Relaxed surfaces of BaTi4O6 (P4/mmm)

Miller indices refer to the conventional cell with roughly a = 4.0 Å, c = 8.3 Å. A slab's termination, or an adsorbate's site, needn't be the most stable one. Unless it was free, the lattice is the bulk crystal's, which may come from another functional.

A (201) slab with H2O added as an adsorbate (8 Ba, 2 H, 49 O and 32 Ti atoms, net moment 2 μB), relaxed in r2SCAN+U with the first 24 atoms held:
91
Lattice="8.0365 0 0 0 16.9591 0 0 0 23.6785" pbc="T T F"
O 7.242 10.946 6.705
O 5.349 8.7 6.801
O 3.499 10.999 6.761
Ba 3.347 0.659 6.857
Ti 5.351 10.392 7.139
Ti 1.384 10.829 7.083
O 5.313 2.286 7.43
O 1.43 2.332 7.464
Ti 1.406 4.295 7.645
Ti 7.328 12.632 7.642
Ti 3.407 12.805 7.593
O 3.375 14.753 7.595
Ti 5.427 4.223 7.725
O 7.363 14.644 7.747
O 7.458 4.241 7.827
O 3.33 4.251 7.763
Ti 1.292 14.725 8.213
Ti 5.409 14.737 8.244
O 1.376 6.096 8.37
O 5.397 5.996 8.494
Ba 3.445 7.84 8.568
Ba 7.318 7.837 8.561
O 1.459 16.693 8.642
O 5.268 16.678 8.677
O 1.361 10.14 8.927
O 5.376 10.212 8.996
Ti 1.254 1.555 9.123
Ti 5.437 1.551 9.122
O 3.379 1.683 9.281
O 7.365 1.703 9.331
Ti 1.388 12.204 9.526
O 3.397 12.216 9.52
O 7.384 12.217 9.544
Ti 5.363 12.19 9.601
Ti 3.448 3.686 9.699
Ti 7.34 3.754 9.746
O 1.391 14.204 10.037
O 5.334 14.233 10.044
Ti 1.394 5.72 10.287
O 3.427 5.702 10.361
O 7.361 5.684 10.358
Ti 5.365 5.826 10.427
O 5.399 7.695 10.629
Ba 7.399 16.096 10.617
O 1.386 7.683 10.656
Ba 3.35 16.202 10.692
Ti 1.336 9.548 10.89
O 3.35 9.665 10.93
O 7.428 9.675 10.943
Ti 5.382 9.649 11.02
O 1.344 1.121 11.204
O 5.405 1.116 11.259
Ti 3.308 11.6 11.552
Ti 7.304 11.681 11.573
Ti 1.361 3.095 11.674
O 7.37 3.145 11.73
O 3.387 3.157 11.723
Ti 5.364 3.205 11.824
O 3.364 13.644 11.978
O 7.403 13.663 12.01
Ti 1.435 13.792 12.191
Ti 5.283 13.777 12.185
O 1.368 5.124 12.258
O 5.395 5.267 12.385
O 1.27 15.608 12.63
O 5.507 15.616 12.628
Ba 7.435 7.511 12.725
Ba 3.3 7.524 12.764
O 1.363 9.358 12.81
O 5.376 9.26 12.934
Ti 5.381 0.617 13.037
Ti 1.385 0.626 13.1
O 3.424 0.694 13.568
Ti 7.472 2.538 13.65
Ti 3.279 2.616 13.645
Ti 1.48 11.092 13.646
O 3.369 11.094 13.551
O 7.385 11.09 13.565
O 7.386 0.582 13.712
Ti 5.496 11.046 13.66
O 5.446 13.017 13.842
O 1.285 13.031 13.859
Ti 1.357 4.896 14.108
Ti 5.392 4.469 14.179
Ba 7.38 14.673 14.447
O 7.532 4.287 14.52
O 3.23 4.395 14.49
O 1.222 6.577 14.535
O 6.147 6.483 15.218
H 7.045 6.134 15.387
H 5.888 7.003 15.984

A (201) slab with H2O added as an adsorbate (8 Ba, 2 H, 49 O and 32 Ti atoms, net moment 2 μB), relaxed in r2SCAN+U with the first 24 atoms held:
91
Lattice="8.0365 0 0 0 16.9591 0 0 0 23.6785" pbc="T T F"
O 7.242 10.946 6.705
O 5.349 8.7 6.801
O 3.499 10.999 6.761
Ba 3.347 0.659 6.857
Ti 5.351 10.392 7.139
Ti 1.384 10.829 7.083
O 5.313 2.286 7.43
O 1.43 2.332 7.464
Ti 1.406 4.295 7.645
Ti 7.328 12.632 7.642
Ti 3.407 12.805 7.593
O 3.375 14.753 7.595
Ti 5.427 4.223 7.725
O 7.363 14.644 7.747
O 7.458 4.241 7.827
O 3.33 4.251 7.763
Ti 1.292 14.725 8.213
Ti 5.409 14.737 8.244
O 1.376 6.096 8.37
O 5.397 5.996 8.494
Ba 3.445 7.84 8.568
Ba 7.318 7.837 8.561
O 1.459 16.693 8.642
O 5.268 16.678 8.677
O 1.357 10.139 8.927
O 5.374 10.212 8.995
Ti 1.261 1.568 9.119
Ti 5.44 1.551 9.129
O 3.371 1.681 9.294
O 7.368 1.701 9.343
Ti 1.388 12.205 9.523
O 3.396 12.214 9.516
O 7.386 12.218 9.543
Ti 5.364 12.189 9.6
Ti 3.412 3.683 9.726
Ti 7.346 3.753 9.762
O 1.391 14.202 10.036
O 5.333 14.229 10.04
Ti 1.383 5.73 10.293
O 7.363 5.682 10.349
O 3.42 5.707 10.373
Ti 5.364 5.831 10.426
O 5.404 7.703 10.62
Ba 7.393 16.102 10.625
O 1.355 7.691 10.656
Ba 3.357 16.171 10.653
Ti 1.341 9.548 10.882
O 3.342 9.665 10.92
O 7.422 9.687 10.947
Ti 5.371 9.659 11.008
O 1.347 1.105 11.242
O 5.39 1.118 11.242
Ti 3.307 11.598 11.546
Ti 7.305 11.688 11.572
Ti 1.368 3.124 11.7
O 7.371 3.135 11.757
O 3.389 3.167 11.808
Ti 5.37 3.177 11.849
O 3.364 13.632 11.969
O 7.401 13.675 12.011
Ti 1.436 13.779 12.184
Ti 5.278 13.768 12.179
O 1.348 5.122 12.274
O 5.438 5.288 12.346
O 1.31 15.606 12.612
O 5.461 15.61 12.603
Ba 3.31 7.547 12.848
Ba 7.418 7.638 12.762
O 1.365 9.378 12.806
O 5.368 9.29 12.922
Ti 1.455 0.597 13.047
Ti 5.346 0.6 13.028
O 3.367 11.104 13.549
O 7.396 0.477 13.621
O 3.417 0.728 13.578
Ti 7.414 2.434 13.633
Ti 1.478 11.111 13.646
O 7.383 11.091 13.572
Ti 3.416 2.698 13.74
Ti 5.491 11.072 13.66
O 5.442 13.031 13.85
O 1.283 13.044 13.864
Ti 1.151 4.937 14.118
Ti 5.672 4.692 14.152
Ba 7.376 14.69 14.437
O 1.19 6.622 14.491
O 7.509 4.227 14.591
O 2.774 4.218 14.943
O 4.633 6.158 15.034
H 3.368 4.949 15.232
H 4.785 6.578 15.883

A (201) slab with H2O added as an adsorbate (8 Ba, 2 H, 49 O and 32 Ti atoms, net moment 2 μB), relaxed in r2SCAN+U with the first 24 atoms held:
91
Lattice="8.0365 0 0 0 16.9591 0 0 0 23.6785" pbc="T T F"
O 7.242 10.946 6.705
O 5.349 8.7 6.801
O 3.499 10.999 6.761
Ba 3.347 0.659 6.857
Ti 5.351 10.392 7.139
Ti 1.384 10.829 7.083
O 5.313 2.286 7.43
O 1.43 2.332 7.464
Ti 1.406 4.295 7.645
Ti 7.328 12.632 7.642
Ti 3.407 12.805 7.593
O 3.375 14.753 7.595
Ti 5.427 4.223 7.725
O 7.363 14.644 7.747
O 7.458 4.241 7.827
O 3.33 4.251 7.763
Ti 1.292 14.725 8.213
Ti 5.409 14.737 8.244
O 1.376 6.096 8.37
O 5.397 5.996 8.494
Ba 3.445 7.84 8.568
Ba 7.318 7.837 8.561
O 1.459 16.693 8.642
O 5.268 16.678 8.677
O 1.36 10.138 8.928
O 5.377 10.211 8.996
Ti 5.437 1.55 9.121
Ti 1.254 1.554 9.122
O 3.379 1.684 9.281
O 7.365 1.701 9.328
Ti 1.388 12.202 9.525
O 3.397 12.215 9.519
O 7.384 12.216 9.543
Ti 5.363 12.189 9.601
Ti 3.446 3.688 9.699
Ti 7.343 3.753 9.744
O 1.391 14.203 10.036
O 5.334 14.232 10.044
Ti 1.39 5.723 10.29
O 3.426 5.703 10.357
O 7.358 5.681 10.359
Ti 5.366 5.829 10.431
O 5.407 7.695 10.631
Ba 7.396 16.094 10.615
O 1.367 7.683 10.66
Ba 3.35 16.203 10.694
Ti 1.331 9.546 10.891
O 3.349 9.666 10.93
O 7.428 9.674 10.945
Ti 5.39 9.652 11.022
O 1.342 1.118 11.201
O 5.403 1.114 11.259
Ti 3.311 11.599 11.55
Ti 7.308 11.684 11.573
Ti 1.365 3.092 11.674
O 7.37 3.141 11.722
O 3.385 3.155 11.73
Ti 5.361 3.202 11.821
O 3.364 13.645 11.975
O 7.401 13.664 12.011
Ti 1.435 13.791 12.189
Ti 5.281 13.779 12.185
O 1.355 5.113 12.252
O 5.387 5.264 12.385
O 1.263 15.607 12.628
O 5.503 15.617 12.627
Ba 7.448 7.514 12.772
Ba 3.321 7.552 12.762
O 1.352 9.364 12.811
O 5.401 9.269 12.935
Ti 5.38 0.618 13.038
Ti 1.376 0.622 13.095
O 3.373 11.091 13.547
O 3.413 0.681 13.554
Ti 7.478 2.544 13.638
Ti 1.483 11.097 13.645
O 7.389 11.105 13.572
O 7.38 0.589 13.712
Ti 3.267 2.597 13.655
Ti 5.501 11.055 13.66
O 5.441 13.025 13.845
O 1.291 13.036 13.861
Ti 1.331 4.903 14.101
Ti 5.397 4.444 14.166
Ba 7.38 14.666 14.449
O 7.519 4.318 14.485
O 3.213 4.356 14.545
O 1.378 6.593 14.496
O 4.615 6.447 15.197
H 3.795 5.898 15.291
H 4.788 6.874 16.04

A (201) slab (8 Ba, 48 O and 32 Ti atoms, net moment 4 μB), relaxed in r2SCAN+U with the first 24 atoms held:
88
Lattice="8.0365 0 0 0 16.9591 0 0 0 23.6785" pbc="T T F"
O 7.242 10.946 6.705
O 5.349 8.7 6.801
O 3.499 10.999 6.761
Ba 3.347 0.659 6.857
Ti 5.351 10.392 7.139
Ti 1.384 10.829 7.083
O 5.313 2.286 7.43
O 1.43 2.332 7.464
Ti 1.406 4.295 7.645
Ti 7.328 12.632 7.642
Ti 3.407 12.805 7.593
O 3.375 14.753 7.595
Ti 5.427 4.223 7.725
O 7.363 14.644 7.747
O 7.458 4.241 7.827
O 3.33 4.251 7.763
Ti 1.292 14.725 8.213
Ti 5.409 14.737 8.244
O 1.376 6.096 8.37
O 5.397 5.996 8.494
Ba 3.445 7.84 8.568
Ba 7.318 7.837 8.561
O 1.459 16.693 8.642
O 5.268 16.678 8.677
O 1.36 10.143 8.929
O 5.377 10.21 8.995
Ti 1.257 1.543 9.117
Ti 5.435 1.537 9.143
O 3.369 1.682 9.277
O 7.374 1.706 9.312
Ti 1.387 12.21 9.526
O 3.395 12.218 9.518
O 7.385 12.217 9.543
Ti 5.363 12.186 9.598
Ti 3.404 3.687 9.718
Ti 7.346 3.756 9.725
O 1.387 14.208 10.039
O 5.33 14.229 10.038
Ti 1.378 5.746 10.292
O 3.43 5.705 10.365
O 7.357 5.692 10.367
Ti 5.358 5.832 10.438
O 5.397 7.697 10.621
Ba 7.378 16.116 10.633
O 1.396 7.7 10.663
Ba 3.359 16.213 10.693
Ti 1.334 9.565 10.885
O 3.354 9.678 10.932
O 7.426 9.675 10.945
Ti 5.387 9.656 11.024
O 1.33 1.124 11.193
O 5.411 1.118 11.212
Ti 3.313 11.609 11.552
Ti 7.302 11.689 11.573
Ti 1.348 3.1 11.671
O 3.361 3.13 11.737
O 7.391 3.163 11.7
Ti 5.382 3.114 11.804
O 3.355 13.657 11.975
O 7.388 13.673 12.01
Ti 1.425 13.798 12.186
Ti 5.272 13.786 12.177
O 1.37 5.12 12.252
O 5.383 5.299 12.41
O 1.24 15.612 12.641
O 5.481 15.627 12.611
Ba 7.46 7.543 12.761
Ba 3.304 7.57 12.76
O 1.354 9.378 12.806
O 5.392 9.257 12.942
Ti 1.396 0.616 13.081
Ti 5.332 0.622 13.095
O 3.408 0.665 13.502
O 3.373 11.097 13.548
Ti 7.519 2.582 13.62
Ti 3.257 2.672 13.603
Ti 1.479 11.109 13.64
O 7.384 11.106 13.57
O 7.341 0.64 13.657
Ti 5.494 11.055 13.653
O 5.436 13.025 13.838
O 1.281 13.045 13.86
Ti 5.411 4.457 14.125
Ti 1.353 4.956 14.107
O 3.208 4.332 14.541
O 7.542 4.364 14.455
O 1.371 6.648 14.453
Ba 7.362 14.654 14.453

A (201) slab with NH3 added as an adsorbate (8 Ba, 3 H, 1 N, 48 O and 32 Ti atoms, net moment 2 μB), relaxed in r2SCAN+U with the first 24 atoms held:
92
Lattice="8.0365 0 0 0 16.9591 0 0 0 23.6785" pbc="T T F"
O 7.242 10.946 6.705
O 5.349 8.7 6.801
O 3.499 10.999 6.761
Ba 3.347 0.659 6.857
Ti 5.351 10.392 7.139
Ti 1.384 10.829 7.083
O 5.313 2.286 7.43
O 1.43 2.332 7.464
Ti 1.406 4.295 7.645
Ti 7.328 12.632 7.642
Ti 3.407 12.805 7.593
O 3.375 14.753 7.595
Ti 5.427 4.223 7.725
O 7.363 14.644 7.747
O 7.458 4.241 7.827
O 3.33 4.251 7.763
Ti 1.292 14.725 8.213
Ti 5.409 14.737 8.244
O 1.376 6.096 8.37
O 5.397 5.996 8.494
Ba 3.445 7.84 8.568
Ba 7.318 7.837 8.561
O 1.459 16.693 8.642
O 5.268 16.678 8.677
O 1.361 10.134 8.927
O 5.379 10.205 8.997
Ti 5.439 1.548 9.123
Ti 1.256 1.557 9.127
O 3.384 1.684 9.281
O 7.367 1.705 9.331
Ti 1.39 12.204 9.525
O 3.398 12.21 9.517
O 7.388 12.211 9.543
Ti 5.367 12.182 9.599
Ti 3.459 3.687 9.697
Ti 7.334 3.751 9.749
O 1.392 14.203 10.038
O 5.335 14.225 10.04
Ti 1.394 5.715 10.291
O 3.433 5.701 10.363
O 7.353 5.683 10.363
Ti 5.371 5.827 10.407
O 5.402 7.687 10.631
Ba 7.4 16.099 10.617
O 1.378 7.682 10.664
Ba 3.348 16.206 10.697
Ti 1.336 9.551 10.883
O 3.353 9.66 10.928
O 7.428 9.667 10.943
Ti 5.389 9.647 11.027
O 1.345 1.121 11.208
O 5.411 1.102 11.253
Ti 3.316 11.595 11.546
Ti 7.309 11.678 11.572
Ti 1.363 3.092 11.662
O 3.397 3.158 11.719
O 7.364 3.152 11.734
Ti 5.367 3.164 11.829
O 3.362 13.637 11.972
O 7.404 13.659 12.008
O 1.363 5.115 12.244
Ti 1.435 13.794 12.191
Ti 5.281 13.771 12.177
O 5.388 5.292 12.45
O 1.265 15.604 12.637
O 5.501 15.606 12.614
Ba 3.295 7.542 12.755
Ba 7.471 7.531 12.752
O 1.361 9.369 12.804
O 5.392 9.247 12.945
Ti 5.376 0.607 13.042
Ti 1.376 0.627 13.122
O 3.374 11.089 13.544
O 3.426 0.684 13.569
Ti 3.321 2.618 13.644
Ti 7.441 2.552 13.648
Ti 1.484 11.1 13.644
O 7.389 11.092 13.568
O 7.372 0.585 13.723
Ti 5.499 11.044 13.655
O 5.444 13.014 13.837
O 1.289 13.035 13.863
Ti 1.347 4.92 14.097
Ti 5.398 4.565 14.177
Ba 7.375 14.667 14.441
O 7.546 4.314 14.488
O 3.196 4.362 14.503
O 1.339 6.617 14.467
N 5.303 4.763 16.472
H 4.34 4.547 16.71
H 5.915 4.096 16.927
H 5.523 5.675 16.854

A (201) slab with NH3 added as an adsorbate (8 Ba, 3 H, 1 N, 48 O and 32 Ti atoms, net moment 2 μB), relaxed in r2SCAN+U with the first 24 atoms held:
92
Lattice="8.0365 0 0 0 16.9591 0 0 0 23.6785" pbc="T T F"
O 7.242 10.946 6.705
O 5.349 8.7 6.801
O 3.499 10.999 6.761
Ba 3.347 0.659 6.857
Ti 5.351 10.392 7.139
Ti 1.384 10.829 7.083
O 5.313 2.286 7.43
O 1.43 2.332 7.464
Ti 1.406 4.295 7.645
Ti 7.328 12.632 7.642
Ti 3.407 12.805 7.593
O 3.375 14.753 7.595
Ti 5.427 4.223 7.725
O 7.363 14.644 7.747
O 7.458 4.241 7.827
O 3.33 4.251 7.763
Ti 1.292 14.725 8.213
Ti 5.409 14.737 8.244
O 1.376 6.096 8.37
O 5.397 5.996 8.494
Ba 3.445 7.84 8.568
Ba 7.318 7.837 8.561
O 1.459 16.693 8.642
O 5.268 16.678 8.677
O 1.361 10.132 8.927
O 5.378 10.204 8.997
Ti 5.442 1.546 9.12
Ti 1.257 1.558 9.129
O 3.384 1.685 9.281
O 7.366 1.708 9.332
Ti 1.39 12.203 9.525
O 3.397 12.209 9.517
O 7.388 12.211 9.542
Ti 5.366 12.181 9.599
Ti 3.461 3.685 9.696
Ti 7.338 3.753 9.751
O 1.391 14.202 10.038
O 5.335 14.225 10.04
Ti 1.393 5.714 10.291
O 3.431 5.698 10.358
O 7.353 5.684 10.364
Ti 5.371 5.831 10.406
O 5.398 7.687 10.631
Ba 7.401 16.099 10.618
O 1.376 7.68 10.667
Ba 3.347 16.208 10.699
Ti 1.335 9.548 10.884
O 3.352 9.66 10.929
O 7.427 9.666 10.944
Ti 5.388 9.648 11.027
O 1.344 1.122 11.207
O 5.412 1.104 11.255
Ti 3.315 11.594 11.546
Ti 7.31 11.677 11.572
Ti 1.368 3.091 11.658
O 3.399 3.156 11.72
O 7.369 3.152 11.736
Ti 5.371 3.163 11.821
O 3.361 13.637 11.972
O 7.402 13.658 12.008
O 1.367 5.115 12.246
Ti 1.434 13.794 12.19
Ti 5.28 13.771 12.176
O 5.386 5.287 12.44
O 1.262 15.601 12.638
O 5.499 15.606 12.614
Ba 3.299 7.545 12.765
Ba 7.468 7.535 12.765
O 1.36 9.369 12.806
O 5.391 9.251 12.943
Ti 5.376 0.607 13.044
Ti 1.376 0.624 13.126
O 3.374 11.089 13.545
O 3.425 0.681 13.566
Ti 3.328 2.618 13.648
Ti 1.483 11.1 13.645
O 7.388 11.093 13.569
O 7.369 0.585 13.727
Ti 7.447 2.552 13.651
Ti 5.499 11.046 13.656
O 5.442 13.015 13.837
O 1.289 13.034 13.863
Ti 1.351 4.92 14.098
Ti 5.404 4.59 14.18
Ba 7.374 14.665 14.441
O 7.549 4.313 14.487
O 3.198 4.359 14.5
O 1.341 6.615 14.473
N 5.341 4.679 16.479
H 4.4 4.939 16.754
H 5.538 3.766 16.874
H 6.002 5.33 16.886

A (201) slab (8 Ba, 48 O and 32 Ti atoms, net moment 2 μB), relaxed in r2SCAN+U with the first 24 atoms held:
88
Lattice="8.0365 0 0 0 16.9591 0 0 0 23.6785" pbc="T T F"
O 7.242 10.946 6.705
O 5.349 8.7 6.801
O 3.499 10.999 6.761
Ba 3.347 0.659 6.857
Ti 5.351 10.392 7.139
Ti 1.384 10.829 7.083
O 5.313 2.286 7.43
O 1.43 2.332 7.464
Ti 1.406 4.295 7.645
Ti 7.328 12.632 7.642
Ti 3.407 12.805 7.593
O 3.375 14.753 7.595
Ti 5.427 4.223 7.725
O 7.363 14.644 7.747
O 7.458 4.241 7.827
O 3.33 4.251 7.763
Ti 1.292 14.725 8.213
Ti 5.409 14.737 8.244
O 1.376 6.096 8.37
O 5.397 5.996 8.494
Ba 3.445 7.84 8.568
Ba 7.318 7.837 8.561
O 1.459 16.693 8.642
O 5.268 16.678 8.677
O 1.361 10.134 8.928
O 5.378 10.208 8.996
Ti 5.438 1.548 9.119
Ti 1.252 1.553 9.124
O 3.382 1.684 9.28
O 7.364 1.703 9.326
Ti 1.389 12.202 9.525
O 3.397 12.213 9.518
O 7.386 12.213 9.543
Ti 5.364 12.186 9.6
Ti 3.457 3.686 9.697
Ti 7.338 3.754 9.743
O 1.391 14.203 10.037
O 5.334 14.23 10.042
Ti 1.393 5.717 10.292
O 3.431 5.699 10.356
O 7.356 5.684 10.362
Ti 5.369 5.837 10.418
O 5.401 7.694 10.622
Ba 7.396 16.093 10.617
O 1.38 7.679 10.668
Ba 3.35 16.204 10.699
Ti 1.336 9.548 10.888
O 3.351 9.664 10.931
O 7.429 9.668 10.944
Ti 5.391 9.651 11.026
O 1.341 1.117 11.199
O 5.409 1.115 11.262
Ti 3.313 11.598 11.551
Ti 7.307 11.679 11.573
Ti 1.368 3.09 11.663
O 7.377 3.147 11.722
O 3.386 3.152 11.718
Ti 5.366 3.188 11.826
O 3.362 13.643 11.975
O 7.4 13.659 12.009
O 1.367 5.108 12.242
Ti 1.434 13.792 12.189
Ti 5.282 13.777 12.185
O 5.388 5.308 12.425
O 1.258 15.605 12.63
O 5.504 15.616 12.626
Ba 3.302 7.544 12.771
Ba 7.465 7.524 12.766
O 1.359 9.368 12.807
O 5.393 9.249 12.944
Ti 5.384 0.616 13.043
Ti 1.375 0.621 13.101
O 3.376 11.089 13.547
O 3.413 0.675 13.552
Ti 3.284 2.6 13.645
Ti 7.481 2.556 13.644
Ti 1.484 11.1 13.643
O 7.389 11.096 13.57
O 7.379 0.594 13.718
Ti 5.499 11.044 13.654
O 5.443 13.018 13.84
O 1.289 13.036 13.862
Ti 5.387 4.461 14.129
Ti 1.36 4.922 14.099
O 1.35 6.618 14.446
O 7.526 4.327 14.462
O 3.239 4.371 14.467
Ba 7.379 14.662 14.455
